Relaxed structures from a DFT study of a free-standing (001) film of 6 cation layers cut from monoclinic (P21/c) Hf0.5Zr0.5O2; Hf and Zr in alternate planes, with 1 H2O taken up on each face per 27 Å² cell

They can include metastable forms, forms that only their symmetry keeps from distorting, and reference structures, such as a clean host or a free molecule. Many lattices were held, and may come from another functional. Learned potentials proposed many of the starting structures, and made any amorphous part.

A film (4 H, 6 Hf, 26 O and 6 Zr atoms), relaxed in r2SCAN+rVV10:
42
Lattice="5.1087 0 0 0 5.2076 0 0 0 30.7" pbc="T T F"
H 3.373 3.254 7.006
O 3.907 3.902 7.472
O 4.417 1.317 7.748
H 0.627 5.062 7.699
O 1.249 4.46 8.157
Hf 3.077 0.223 8.695
Zr 0.046 2.771 8.922
O 1.83 1.783 9.199
O 3.637 3.967 10.043
O 4.103 1.291 10.295
O 0.853 3.491 10.88
Hf 2.54 2.413 11.208
Zr 4.79 4.982 11.655
O 1.397 0.884 11.914
O 3.186 3.861 12.626
O 3.681 1.341 12.867
O 0.418 4.339 13.552
Hf 2.143 0.222 13.832
Zr 4.344 2.813 14.259
O 0.959 1.722 14.548
O 2.762 3.942 15.233
O 3.255 1.255 15.467
O 5.087 3.46 16.181
Hf 1.707 2.386 16.449
Zr 3.91 4.982 16.876
O 0.521 0.884 17.178
O 2.336 3.869 17.835
O 2.83 1.348 18.073
O 4.652 4.339 18.814
Hf 1.269 0.217 19.053
Zr 3.518 2.788 19.502
O 0.086 1.693 19.842
O 1.917 3.901 20.41
O 2.38 1.222 20.656
O 4.23 3.413 21.526
Hf 0.902 2.426 21.765
Zr 2.971 4.974 22.037
O 4.829 0.789 22.55
H 0.331 0.189 23.022
O 1.621 3.898 22.962
O 2.142 1.356 23.221
H 2.664 2.009 23.694

A film (4 H, 6 Hf, 26 O and 6 Zr atoms), relaxed in r2SCAN+rVV10:
42
Lattice="5.1087 0 0 0 5.2076 0 0 0 30.7" pbc="T T F"
H 3.364 3.246 7.003
O 3.898 3.895 7.468
O 4.41 1.311 7.742
H 0.618 5.059 7.701
O 1.239 4.456 8.158
Hf 3.069 0.216 8.69
Zr 0.038 2.763 8.918
O 1.825 1.779 9.192
O 3.628 3.959 10.04
O 4.097 1.282 10.289
O 0.841 3.475 10.883
Hf 2.533 2.404 11.202
Zr 4.782 4.974 11.65
O 1.395 0.867 11.901
O 3.178 3.851 12.622
O 3.676 1.333 12.857
O 0.404 4.341 13.557
Hf 2.138 0.211 13.823
Zr 4.338 2.801 14.253
O 0.964 1.727 14.527
O 2.756 3.932 15.227
O 3.253 1.242 15.451
O 5.069 3.426 16.191
Hf 1.703 2.372 16.436
Zr 3.91 4.978 16.863
O 0.539 0.84 17.138
O 2.331 3.855 17.827
O 2.832 1.341 18.051
O 4.632 4.365 18.822
Hf 1.277 0.192 19.037
Zr 3.497 2.797 19.481
O 0.118 1.728 19.775
O 1.937 3.915 20.416
O 2.4 1.221 20.62
O 4.22 3.385 21.516
Hf 0.835 2.298 21.727
Zr 3.108 5.047 21.98
O 4.826 0.761 22.372
O 1.572 3.89 23.025
O 2.155 1.342 23.196
H 0.912 4.596 23.181
H 2.674 1.976 23.697

A film (4 H, 6 Hf, 26 O and 6 Zr atoms), relaxed in r2SCAN+rVV10:
42
Lattice="5.1087 0 0 0 5.2076 0 0 0 30.7" pbc="T T F"
H 3.319 3.273 7.024
H 5.048 0.641 7.37
O 3.878 3.919 7.464
O 4.405 1.319 7.641
O 1.238 4.45 8.309
Hf 2.964 0.162 8.724
Zr 0.132 2.924 8.938
O 1.832 1.801 9.189
O 3.627 3.966 10.058
O 4.086 1.276 10.264
O 0.834 3.466 10.917
Hf 2.562 2.404 11.204
Zr 4.783 5.011 11.647
O 1.416 0.865 11.889
O 3.188 3.867 12.624
O 3.689 1.353 12.851
O 0.405 4.376 13.564
Hf 2.146 0.225 13.823
Zr 4.351 2.827 14.249
O 0.976 1.75 14.52
O 2.764 3.952 15.226
O 3.262 1.262 15.451
O 5.085 3.454 16.178
Hf 1.713 2.392 16.434
Zr 3.914 4.989 16.862
O 0.533 0.878 17.152
O 2.34 3.871 17.823
O 2.837 1.352 18.056
O 4.653 4.35 18.803
Hf 1.275 0.219 19.035
Zr 3.523 2.792 19.485
O 0.096 1.703 19.818
O 1.921 3.905 20.394
O 2.387 1.225 20.638
O 4.233 3.412 21.51
Hf 0.908 2.429 21.746
Zr 2.976 4.975 22.019
O 4.836 0.788 22.526
O 1.626 3.899 22.945
H 0.338 0.186 22.997
O 2.148 1.358 23.202
H 2.668 2.011 23.676
